Relaxed structures: R-3c LaAlO3(01-12) on Cmce Bi2TeO6(010)

1 cell of LaAlO3(01-12) on 1 of Bi2TeO6(010), with [2-1-10] along [100]; the film is strained by +0.6% and +0.2% in the plane and −0.2% along its normal. The learned potential PET-MAD placed the film on the substrate, for up to three pairs of terminations. DFT then relaxed up to 6 Å on each side of the interface, with the rest of the substrate held and the rest of the film rigid, and the same atoms of each slab alone.

The interface (10 Al, 12 Bi, 10 La, 66 O and 6 Te atoms), relaxed in r2SCAN+rVV10:
104
Lattice="5.362 0 0 0 5.3732 0 0 0 60.48" pbc="T T F"
O 1.271 0.973 7.76
O 3.954 1.718 7.758
Bi 2.907 0.309 8.809
Bi 0.225 2.377 8.817
O 5.21 0.562 10.082
O 2.529 2.119 10.085
O 4.227 3.772 11.401
O 1.545 4.286 11.4
Te 5.325 0.004 11.891
Te 2.643 2.679 11.892
O 3.744 1.099 12.358
O 1.063 1.587 12.355
O 2.681 3.08 13.728
O 0 4.98 13.728
Bi 0 2.739 14.743
Bi 2.681 5.321 14.743
O 1.341 1.343 16.049
O 4.021 1.343 16.049
O 1.341 4.03 16.01
O 4.021 4.03 16.01
Bi 0 0.052 17.316
Bi 2.681 2.635 17.316
O 2.681 0.393 18.33
O 0 2.293 18.33
O 1.341 4.03 19.711
O 4.021 4.03 19.711
Te 2.681 0 20.152
Te 0 2.687 20.152
O 1.341 1.343 20.594
O 4.021 1.343 20.594
O 0 3.08 21.974
O 2.681 4.98 21.974
Bi 2.681 2.739 22.988
Bi 0 5.321 22.988
O 1.341 1.343 24.294
O 4.021 1.343 24.294
O 1.341 4.03 24.256
O 4.021 4.03 24.256
Bi 2.681 0.052 25.562
Bi 0 2.635 25.562
O 0 0.393 26.576
O 2.681 2.293 26.576
O 4.284 3.803 27.995
O 1.639 4.3 28.01
Te 0.037 0.019 28.419
Te 2.713 2.689 28.395
O 3.793 1.095 28.832
O 1.133 1.631 28.822
O 2.785 3.126 30.247
O 0.127 4.948 30.228
Bi 2.537 5.071 31.124
Bi 5.22 2.909 31.83
O 1.382 4.091 32.554
O 3.866 4.286 32.553
O 5.133 2.19 33.825
La 2.629 2.542 34.137
O 1.356 1.073 35.728
Al 5.298 2.344 35.696
O 1.336 3.73 35.682
O 3.875 3.729 35.811
O 3.887 1.054 35.917
Al 2.586 5.104 35.964
O 0.042 2.435 37.626
La 5.271 5.054 37.581
La 2.595 2.382 37.721
O 2.459 5.032 37.736
O 4.007 0.983 39.425
O 3.888 3.672 39.486
O 1.317 1.102 39.645
Al 5.278 2.386 39.551
Al 2.603 5.071 39.584
O 1.199 3.784 39.682
La 2.598 2.389 41.444
O 5.133 2.359 41.445
O 2.744 5.105 41.444
La 5.281 5.078 41.443
O 1.199 0.991 43.244
O 1.32 3.676 43.207
Al 5.28 2.394 43.331
Al 2.598 5.081 43.331
O 3.998 3.799 43.418
O 3.88 1.108 43.455
O 0.063 2.429 45.217
La 2.6 2.402 45.216
O 2.452 5.056 45.218
La 5.279 5.086 45.217
O 4.001 1 46.98
O 3.88 3.688 47.018
Al 5.279 2.405 47.104
Al 2.599 5.091 47.104
O 1.317 1.123 47.191
O 1.199 3.805 47.228
La 2.6 2.418 48.949
O 2.776 5.112 48.922
O 5.121 2.381 49.047
La 5.301 5.104 49.077
Al 2.63 5.1 50.686
O 1.31 1.047 50.78
O 1.33 3.748 50.756
O 3.817 1.091 51.023
Al 5.186 2.408 51.006
O 3.842 3.751 51.003
La 2.341 2.413 52.522
O 0.236 2.423 52.794

The strained slab of R-3c LaAlO3(01-12) alone (10 Al, 10 La and 30 O atoms), relaxed in r2SCAN+rVV10:
50
Lattice="5.362 0 0 0 5.3732 0 0 0 32" pbc="T T F"
O 4.942 2.335 6.525
La 2.809 2.343 6.804
O 1.378 1.011 8.308
Al 5.36 2.353 8.307
O 1.393 3.675 8.28
O 3.891 1.002 8.581
O 3.905 3.711 8.555
Al 2.587 5.031 8.638
La 5.274 5.031 10.243
O 0.1 2.378 10.27
La 2.612 2.344 10.373
O 2.424 5.014 10.402
O 4.016 0.952 12.08
O 3.9 3.64 12.127
Al 5.296 2.353 12.206
Al 2.604 5.04 12.244
O 1.326 1.07 12.31
O 1.208 3.752 12.347
O 5.142 2.327 14.11
La 2.607 2.357 14.11
La 5.29 5.046 14.109
O 2.753 5.073 14.109
O 1.208 0.959 15.91
O 1.329 3.644 15.873
Al 5.289 2.362 15.996
Al 2.607 5.049 15.996
O 3.889 1.076 16.12
O 4.007 3.767 16.083
O 0.072 2.397 17.882
La 2.609 2.369 17.882
O 2.461 5.024 17.883
La 5.288 5.054 17.883
O 4.01 0.968 19.646
O 3.889 3.656 19.683
Al 5.289 2.373 19.769
Al 2.608 5.059 19.769
O 1.326 1.091 19.856
O 1.208 3.773 19.893
La 2.609 2.386 21.614
O 2.785 5.08 21.588
O 5.13 2.349 21.712
La 5.31 5.072 21.742
O 1.319 1.015 23.446
O 1.339 3.716 23.421
Al 2.639 5.068 23.351
O 3.826 1.058 23.689
Al 5.195 2.376 23.672
O 3.851 3.719 23.668
La 2.35 2.381 25.188
O 0.245 2.391 25.459
